Relaxed structures: Ta5C3P2

In Ta5C3P2, every P atom was replaced by As or Sb. Each began in the structure of Ta5C3P2, and the atoms and the lattice relaxed within its symmetry.

Ta5C3P2 (R-3m), relaxed in HSE12s:
{"group": "R-3m", "cell": {"a": 3.216, "c": 42.667}, "sites": [["C", "3b", 0, 0, 0.5], ["C", "6c", 0, 0, 0.3628], ["P", "6c", 0, 0, 0.0986], ["Ta", "3a", 0, 0, 0], ["Ta", "6c", 0, 0, 0.194], ["Ta", "6c", 0, 0, 0.2751]]}

Ta5C3As2 (R-3m), relaxed in PBEsol:
{"group": "R-3m", "cell": {"a": 3.231, "c": 43.988}, "sites": [["As", "6c", 0, 0, 0.0979], ["C", "3b", 0, 0, 0.5], ["C", "6c", 0, 0, 0.3621], ["Ta", "3a", 0, 0, 0], ["Ta", "6c", 0, 0, 0.1927], ["Ta", "6c", 0, 0, 0.278]]}

Ta5C3As2 (R-3m), relaxed in HSE06:
{"group": "R-3m", "cell": {"a": 3.244, "c": 43.93}, "sites": [["As", "6c", 0, 0, 0.098], ["C", "3b", 0, 0, 0.5], ["C", "6c", 0, 0, 0.3621], ["Ta", "3a", 0, 0, 0], ["Ta", "6c", 0, 0, 0.1927], ["Ta", "6c", 0, 0, 0.2778]]}

Ta5C3As2 (R-3m), relaxed in HSE12s:
{"group": "R-3m", "cell": {"a": 3.241, "c": 43.846}, "sites": [["As", "6c", 0, 0, 0.098], ["C", "3b", 0, 0, 0.5], ["C", "6c", 0, 0, 0.3622], ["Ta", "3a", 0, 0, 0], ["Ta", "6c", 0, 0, 0.1927], ["Ta", "6c", 0, 0, 0.2778]]}

Ta5C3Sb2 (R-3m), relaxed in PBEsol:
{"group": "R-3m", "cell": {"a": 3.279, "c": 46.727}, "sites": [["C", "3b", 0, 0, 0.5], ["C", "6c", 0, 0, 0.3608], ["Sb", "6c", 0, 0, 0.0965], ["Ta", "3a", 0, 0, 0], ["Ta", "6c", 0, 0, 0.1905], ["Ta", "6c", 0, 0, 0.2835]]}

Ta5C3Sb2 (R-3m), relaxed in HSE06:
{"group": "R-3m", "cell": {"a": 3.301, "c": 46.501}, "sites": [["C", "3b", 0, 0, 0.5], ["C", "6c", 0, 0, 0.361], ["Sb", "6c", 0, 0, 0.0964], ["Ta", "3a", 0, 0, 0], ["Ta", "6c", 0, 0, 0.1903], ["Ta", "6c", 0, 0, 0.2835]]}

Ta5C3Sb2 (R-3m), relaxed in HSE12s:
{"group": "R-3m", "cell": {"a": 3.295, "c": 46.506}, "sites": [["C", "3b", 0, 0, 0.5], ["C", "6c", 0, 0, 0.361], ["Sb", "6c", 0, 0, 0.0965], ["Ta", "3a", 0, 0, 0], ["Ta", "6c", 0, 0, 0.1903], ["Ta", "6c", 0, 0, 0.2836]]}

Ta5C3As2 (R-3m), held on the lattice of Ta5C3P2, relaxed in r2SCAN:
{"group": "R-3m", "cell": {"a": 3.233, "c": 42.757}, "sites": [["As", "6c", 0, 0, 0.098], ["C", "3b", 0, 0, 0.5], ["C", "6c", 0, 0, 0.3624], ["Ta", "3a", 0, 0, 0], ["Ta", "6c", 0, 0, 0.1929], ["Ta", "6c", 0, 0, 0.2775]]}

Ta5C3As2 (R-3m), held on the lattice of Ta5C3P2, relaxed in PBEsol:
{"group": "R-3m", "cell": {"a": 3.205, "c": 42.783}, "sites": [["As", "6c", 0, 0, 0.098], ["C", "3b", 0, 0, 0.5], ["C", "6c", 0, 0, 0.3622], ["Ta", "3a", 0, 0, 0], ["Ta", "6c", 0, 0, 0.193], ["Ta", "6c", 0, 0, 0.2776]]}

Ta5C3As2 (R-3m), held on the lattice of Ta5C3P2, relaxed in HSE06:
{"group": "R-3m", "cell": {"a": 3.219, "c": 42.733}, "sites": [["As", "6c", 0, 0, 0.0981], ["C", "3b", 0, 0, 0.5], ["C", "6c", 0, 0, 0.3622], ["Ta", "3a", 0, 0, 0], ["Ta", "6c", 0, 0, 0.1929], ["Ta", "6c", 0, 0, 0.2774]]}

Ta5C3As2 (R-3m), held on the lattice of Ta5C3P2, relaxed in HSE12s:
{"group": "R-3m", "cell": {"a": 3.216, "c": 42.667}, "sites": [["As", "6c", 0, 0, 0.098], ["C", "3b", 0, 0, 0.5], ["C", "6c", 0, 0, 0.3623], ["Ta", "3a", 0, 0, 0], ["Ta", "6c", 0, 0, 0.1929], ["Ta", "6c", 0, 0, 0.2775]]}
